Relaxed structures: TiNi2Al5

One point defect at a time was put into TiNi2Al5: Al vacancy (13-fold site); He interstitial; C interstitial. The perfect cell has 32 atoms. Its lattice was held, and the atoms relaxed.

A neutral Al vacancy (13-fold site) in TiNi2Al5 (I4/mmm), 32-atom cell, relaxed in r2SCAN:
31
Lattice="-1.9583 -1.9583 7.1278 7.8331 0 0 0 7.8331 0" pbc="T T T"
Al 2 1.958 0.033
Al 5.836 1.961 0.025
Ti 0 3.908 0.016
Al 1.949 5.875 0.007
Al 2.002 0.04 2.049
Al 5.833 0.038 2.046
Al -0.001 1.953 2.036
Al 5.835 3.878 2.047
Al -0.001 5.879 2.037
Al 1.999 3.876 2.054
Al 3.916 5.878 2.066
Ni 0.001 0.008 3.431
Ni -0.004 3.907 3.417
Ni 3.922 3.889 3.444
Ni 3.917 0.025 3.46
Ni 5.899 1.949 3.686
Ni 1.933 1.951 3.691
Ni 1.947 5.887 3.696
Ni 5.885 5.884 3.688
Al 1.965 0.01 5.091
Al 5.868 0.008 5.093
Al -0.002 1.961 5.085
Al 3.919 1.962 5.056
Al 1.965 3.909 5.057
Al 5.868 3.909 5.069
Al -0.003 5.871 5.081
Al 3.919 5.871 5.06
Ti 5.873 -1.951 7.125
Ti 1.957 2.004 7.123
Al 3.926 3.913 7.126
Ti 1.959 5.828 7.102

A neutral Al vacancy (13-fold site) in TiNi2Al5 (I4/mmm), 32-atom cell, relaxed in PBEsol:
31
Lattice="-1.9553 -1.9553 7.1248 7.8212 0 0 0 7.8212 0" pbc="T T T"
Al 2.006 1.954 0.039
Al 5.818 1.958 0.031
Ti 0 3.9 0.017
Al 1.944 5.867 0.009
Al 5.876 5.862 0
Al 2.006 0.049 2.046
Al 5.816 0.048 2.043
Al -0.001 1.95 2.033
Al 5.819 3.862 2.045
Al -0.001 5.87 2.034
Al 2.003 3.861 2.051
Al 3.91 5.869 2.063
Ni 0 0.007 3.426
Ni -0.004 3.902 3.413
Ni 3.916 3.882 3.448
Ni 3.912 0.025 3.464
Ni 1.931 1.948 3.69
Ni 5.89 1.946 3.685
Ni 1.944 5.877 3.689
Ni 5.876 5.876 3.682
Al 1.96 0.008 5.089
Al 5.861 0.007 5.096
Al -0.002 1.957 5.085
Al 3.913 1.958 5.053
Al 1.96 3.905 5.059
Al 5.861 3.904 5.069
Al -0.003 5.863 5.079
Al 3.913 5.862 5.059
Ti 5.864 -1.946 7.122
Ti 1.954 2.005 7.115
Ti 1.956 5.816 7.095

A neutral Al vacancy (13-fold site) in TiNi2Al5 (I4/mmm), 32-atom cell, relaxed in r2SCAN+rVV10:
31
Lattice="-1.9543 -1.9543 7.1172 7.8171 0 0 0 7.8171 0" pbc="T T T"
Al 1.997 1.954 0.034
Al 5.822 1.957 0.027
Ti 0 3.9 0.017
Al 1.945 5.863 0.007
Al 1.998 0.041 2.044
Al 5.82 0.04 2.041
Al -0.001 1.949 2.032
Al 1.996 3.867 2.049
Al 5.823 3.868 2.042
Al -0.001 5.867 2.033
Al 3.908 5.866 2.062
Ni 0.001 0.008 3.427
Ni -0.003 3.9 3.414
Ni 3.913 3.878 3.439
Ni 3.909 0.028 3.455
Ni 1.931 1.947 3.683
Ni 5.885 1.946 3.678
Ni 1.943 5.874 3.689
Ni 5.873 5.872 3.681
Al 1.961 0.01 5.084
Al 5.856 0.008 5.087
Al -0.002 1.957 5.078
Al 3.91 1.958 5.051
Al 1.961 3.901 5.051
Al 5.856 3.9 5.063
Al -0.003 5.859 5.075
Al 3.911 5.859 5.053
Ti 5.861 -1.947 7.114
Ti 1.953 1.999 7.113
Al 3.918 3.905 7.116
Ti 1.956 5.817 7.092

A neutral He interstitial in TiNi2Al5 (I4/mmm), 32-atom cell, relaxed in r2SCAN:
{"group": "P-1", "cell": {"a": 7.647, "b": 7.833, "c": 7.833, "alpha": 90.0, "beta": 104.84, "gamma": 104.84}, "sites": [["Al", "2i", 0.0009, 0.5003, 0.2515], ["Al", "2i", 0.0011, 0.9999, 0.2234], ["Al", "2i", 0.2836, 0.5693, 0.5716], ["Al", "2i", 0.2839, 0.8235, 0.8201], ["Al", "2i", 0.2845, 0.3186, 0.3222], ["Al", "2i", 0.2851, 0.8237, 0.3222], ["Al", "2i", 0.2869, 0.5705, 0.071], ["Al", "2i", 0.2879, 0.3195, 0.821], ["Al", "2i", 0.2934, 0.0747, 0.0726], ["Al", "2i", 0.3168, 0.0801, 0.5797], ["He", "1b", 0, 0, 0.5], ["Ni", "2i", 0.4783, 0.8677, 0.1169], ["Ni", "2i", 0.4825, 0.8633, 0.6238], ["Ni", "2i", 0.4853, 0.3734, 0.1219], ["Ni", "2i", 0.4899, 0.3785, 0.622], ["Ti", "2i", 0.0007, 0.7507, 0.4998], ["Ti", "2i", 0.0007, 0.7448, 0.0002]]}

A neutral He interstitial in TiNi2Al5 (I4/mmm), 32-atom cell, relaxed in PBEsol:
{"group": "P-1", "cell": {"a": 7.643, "b": 7.821, "c": 7.821, "alpha": 90.0, "beta": 104.82, "gamma": 104.82}, "sites": [["Al", "2i", 0.0008, 0.5003, 0.2514], ["Al", "2i", 0.001, 0.9999, 0.2234], ["Al", "2i", 0.2833, 0.5691, 0.5715], ["Al", "2i", 0.2836, 0.8231, 0.82], ["Al", "2i", 0.2841, 0.3188, 0.322], ["Al", "2i", 0.2848, 0.8234, 0.3221], ["Al", "2i", 0.2865, 0.5704, 0.071], ["Al", "2i", 0.2875, 0.3196, 0.821], ["Al", "2i", 0.2932, 0.0746, 0.0727], ["Al", "2i", 0.3158, 0.0797, 0.5794], ["He", "1b", 0, 0, 0.5], ["Ni", "2i", 0.4789, 0.8678, 0.117], ["Ni", "2i", 0.483, 0.8632, 0.6239], ["Ni", "2i", 0.4857, 0.3735, 0.122], ["Ni", "2i", 0.4901, 0.3785, 0.622], ["Ti", "2i", 0.0008, 0.7444, 0.0003], ["Ti", "2i", 0.0008, 0.7505, 0.4998]]}

A neutral He interstitial in TiNi2Al5 (I4/mmm), 32-atom cell, relaxed in r2SCAN+rVV10:
{"group": "P-1", "cell": {"a": 7.635, "b": 7.817, "c": 7.817, "alpha": 90.0, "beta": 104.83, "gamma": 104.83}, "sites": [["Al", "2i", 0.0009, 0.5003, 0.2515], ["Al", "2i", 0.001, 0.9999, 0.2237], ["Al", "2i", 0.2835, 0.5693, 0.5716], ["Al", "2i", 0.2839, 0.8234, 0.8201], ["Al", "2i", 0.2844, 0.3186, 0.3222], ["Al", "2i", 0.2851, 0.8237, 0.3222], ["Al", "2i", 0.2867, 0.5705, 0.071], ["Al", "2i", 0.2877, 0.3195, 0.821], ["Al", "2i", 0.2932, 0.0746, 0.0726], ["Al", "2i", 0.3163, 0.0801, 0.5796], ["He", "1b", 0, 0, 0.5], ["Ni", "2i", 0.4786, 0.8678, 0.1169], ["Ni", "2i", 0.4827, 0.8635, 0.6239], ["Ni", "2i", 0.4856, 0.3734, 0.1219], ["Ni", "2i", 0.4902, 0.3785, 0.6221], ["Ti", "2i", 0.0006, 0.751, 0.4998], ["Ti", "2i", 0.0007, 0.7449, 0.0002]]}

A neutral C interstitial in TiNi2Al5 (I4/mmm), 32-atom cell, relaxed in r2SCAN:
{"group": "P-1", "cell": {"a": 7.647, "b": 7.833, "c": 7.833, "alpha": 90.0, "beta": 104.84, "gamma": 104.84}, "sites": [["Al", "2i", 0.0006, 0.2557, 0.0004], ["Al", "2i", 0.0009, 0.2576, 0.5], ["Al", "2i", 0.2887, 0.3242, 0.8267], ["Al", "2i", 0.2891, 0.573, 0.5709], ["Al", "2i", 0.2893, 0.5728, 0.0737], ["Al", "2i", 0.2897, 0.8203, 0.3178], ["Al", "2i", 0.2901, 0.8206, 0.8272], ["Al", "2i", 0.2908, 0.0721, 0.5714], ["Al", "2i", 0.2917, 0.0725, 0.0746], ["Al", "2i", 0.2924, 0.3252, 0.3188], ["C", "1b", 0, 0, 0.5], ["Ni", "2i", 0.4794, 0.1209, 0.8693], ["Ni", "2i", 0.4825, 0.6197, 0.8703], ["Ni", "2i", 0.4892, 0.1206, 0.3729], ["Ni", "2i", 0.4922, 0.6246, 0.3734], ["Ti", "2i", 0.0009, 0.5004, 0.7504], ["Ti", "2i", 0.0017, 0.0004, 0.7638]]}

A neutral C interstitial in TiNi2Al5 (I4/mmm), 32-atom cell, relaxed in PBEsol:
{"group": "P-1", "cell": {"a": 7.643, "b": 7.821, "c": 7.821, "alpha": 90.0, "beta": 104.82, "gamma": 104.82}, "sites": [["Al", "2i", 0.0006, 0.2553, 0.0003], ["Al", "2i", 0.0008, 0.2584, 0.5], ["Al", "2i", 0.2882, 0.324, 0.8262], ["Al", "2i", 0.289, 0.5727, 0.0736], ["Al", "2i", 0.289, 0.8203, 0.318], ["Al", "2i", 0.2891, 0.573, 0.5709], ["Al", "2i", 0.2895, 0.8205, 0.8267], ["Al", "2i", 0.2908, 0.0723, 0.0744], ["Al", "2i", 0.2909, 0.0722, 0.5715], ["Al", "2i", 0.2917, 0.3249, 0.319], ["C", "1b", 0, 0, 0.5], ["Ni", "2i", 0.48, 0.121, 0.8696], ["Ni", "2i", 0.4829, 0.6198, 0.8704], ["Ni", "2i", 0.4894, 0.1207, 0.3728], ["Ni", "2i", 0.4923, 0.6246, 0.3734], ["Ti", "2i", 0.001, 0.5005, 0.7504], ["Ti", "2i", 0.0017, 0.0003, 0.7634]]}

A neutral C interstitial in TiNi2Al5 (I4/mmm), 32-atom cell, relaxed in r2SCAN+rVV10:
{"group": "P-1", "cell": {"a": 7.635, "b": 7.817, "c": 7.817, "alpha": 90.0, "beta": 104.83, "gamma": 104.83}, "sites": [["Al", "2i", 0.0006, 0.2558, 0.0004], ["Al", "2i", 0.0008, 0.2578, 0.5], ["Al", "2i", 0.2885, 0.3242, 0.8266], ["Al", "2i", 0.2889, 0.573, 0.5708], ["Al", "2i", 0.2892, 0.5727, 0.0736], ["Al", "2i", 0.2896, 0.8203, 0.3178], ["Al", "2i", 0.2899, 0.8206, 0.8271], ["Al", "2i", 0.2909, 0.0721, 0.5714], ["Al", "2i", 0.2916, 0.0725, 0.0746], ["Al", "2i", 0.2921, 0.3251, 0.3188], ["C", "1b", 0, 0, 0.5], ["Ni", "2i", 0.4797, 0.1211, 0.8694], ["Ni", "2i", 0.4827, 0.6197, 0.8703], ["Ni", "2i", 0.4894, 0.1207, 0.3729], ["Ni", "2i", 0.4924, 0.6246, 0.3734], ["Ti", "2i", 0.0009, 0.5004, 0.7505], ["Ti", "2i", 0.0017, 0.0003, 0.764]]}
